Relaxed crystal structures

NaZn(SO4)F (C2/c), relaxed in HSE06:
{"group": "C2/c", "cell": {"a": 6.714, "b": 8.635, "c": 7.161, "beta": 114.11}, "sites": [["Na", "4e", 0, 0.3346, 0.25], ["Zn", "4a", 0, 0, 0], ["S", "4e", 0, 0.6796, 0.25], ["O", "8f", 0.1021, 0.2224, 0.6437], ["O", "8f", 0.1649, 0.4215, 0.9006], ["F", "4e", 0, 0.084, 0.25]]}

NaMg(SO4)F (C2/c), relaxed in HSE06:
{"group": "C2/c", "cell": {"a": 6.694, "b": 8.589, "c": 7.096, "beta": 114.21}, "sites": [["Na", "4e", 0, 0.3295, 0.25], ["Mg", "4a", 0, 0, 0], ["S", "4e", 0, 0.6765, 0.25], ["O", "8f", 0.0951, 0.2248, 0.637], ["O", "8f", 0.1694, 0.4251, 0.8977], ["F", "4e", 0, 0.0776, 0.25]]}

LiMg(SO4)F (P-1), relaxed in HSE06:
{"group": "P-1", "cell": {"a": 5.177, "b": 5.405, "c": 7.182, "alpha": 107.33, "beta": 107.76, "gamma": 96.42}, "sites": [["Li", "2i", 0.2566, 0.6259, 0.7762], ["Mg", "1a", 0, 0, 0], ["Mg", "1b", 0, 0, 0.5], ["S", "2i", 0.3306, 0.6314, 0.2438], ["O", "2i", 0.6144, 0.7503, 0.3932], ["O", "2i", 0.1267, 0.6603, 0.35], ["O", "2i", 0.3224, 0.3475, 0.1446], ["O", "2i", 0.2635, 0.7558, 0.0831], ["F", "2i", 0.0996, 0.9089, 0.7516]]}

LiBe(SO4)F (Cc), relaxed in HSE06:
{"group": "Cc", "cell": {"a": 5.64, "b": 13.901, "c": 4.85, "beta": 89.27}, "sites": [["Li", "4a", 0.5, -0.0022, 0.49], ["Be", "4a", 0.8503, 0.1495, 0.1862], ["S", "4a", 0.141, 0.1499, 0.6845], ["O", "4a", 0.3246, 0.079, 0.7407], ["O", "4a", 0.0742, 0.1395, 0.3938], ["O", "4a", 0.9318, 0.1334, 0.863], ["O", "4a", 0.229, 0.2468, 0.7378], ["F", "4a", 0.6656, 0.071, 0.2424]]}

LiBe(SO4)F (C2), relaxed in HSE06:
{"group": "C2", "cell": {"a": 4.412, "b": 17.947, "c": 4.646, "beta": 89.58}, "sites": [["Li", "2a", 0, 0.412, 0], ["Li", "2b", 0, 0.9037, 0.5], ["Be", "2a", 0, 0.611, 0], ["Be", "2b", 0, 0.3033, 0.5], ["S", "2a", 0, 0.0143, 0], ["S", "2b", 0, 0.7044, 0.5], ["O", "4c", 0.8398, 0.9673, 0.2092], ["O", "4c", 0.2272, 0.0616, 0.144], ["O", "4c", 0.6363, 0.159, 0.2703], ["O", "4c", 0.735, 0.2508, 0.6346], ["F", "4c", 0.8365, 0.3557, 0.2885]]}

LiBe(SO4)F (P21/m), relaxed in HSE06:
{"group": "P2_1/m", "cell": {"a": 7.448, "b": 5.389, "c": 4.69, "beta": 115.51}, "sites": [["Li", "2b", 0.5, 0, 0], ["Be", "2e", 0.1999, 0.25, 0.2475], ["S", "2e", 0.2259, 0.75, 0.2535], ["O", "2e", 0.3896, 0.75, 0.1635], ["O", "2e", 0.0382, 0.75, 0.9691], ["O", "4f", 0.2384, 0.525, 0.4443], ["F", "2e", 0.3312, 0.25, 0.0735]]}

LiBe(SO4)F (P-1), relaxed in HSE06:
{"group": "P-1", "cell": {"a": 4.61, "b": 5.723, "c": 7.458, "alpha": 98.57, "beta": 111.73, "gamma": 94.63}, "sites": [["Be", "2i", 0.2031, 0.6682, 0.8294], ["Li", "1a", 0, 0, 0], ["Li", "1b", 0, 0, 0.5], ["S", "2i", 0.3593, 0.6195, 0.2408], ["O", "2i", 0.595, 0.7789, 0.405], ["O", "2i", 0.0777, 0.5574, 0.2841], ["O", "2i", 0.4681, 0.3929, 0.1845], ["O", "2i", 0.2532, 0.735, 0.0649], ["F", "2i", 0.1075, 0.8999, 0.7679]]}

LiBe(SO4)F (P-1), relaxed in HSE06:
{"group": "P-1", "cell": {"a": 4.872, "b": 5.727, "c": 7.171, "alpha": 89.38, "beta": 105.9, "gamma": 89.12}, "sites": [["Li", "2i", 0.7529, -0.0309, 0.4951], ["Be", "2i", 0.1939, 0.6359, 0.7927], ["S", "2i", 0.3006, 0.6525, 0.2078], ["O", "2i", 0.4146, 0.8387, 0.3417], ["O", "2i", 0.0288, 0.5797, 0.2408], ["O", "2i", 0.4997, 0.4505, 0.2416], ["O", "2i", 0.2501, 0.7423, 0.0083], ["F", "2i", 0.0791, 0.8318, 0.6449]]}

LiBe(SO4)F (C2221), relaxed in HSE06:
{"group": "C222_1", "cell": {"a": 4.394, "b": 17.86, "c": 4.823}, "sites": [["Li", "4b", 0, 0.2503, 0.25], ["Be", "4b", 0, 0.0468, 0.25], ["S", "4b", 0, 0.6447, 0.25], ["O", "8c", 0.1587, 0.3079, 0.548], ["O", "8c", 0.2284, 0.4026, 0.8897], ["F", "4a", 0.1186, 0, 0]]}
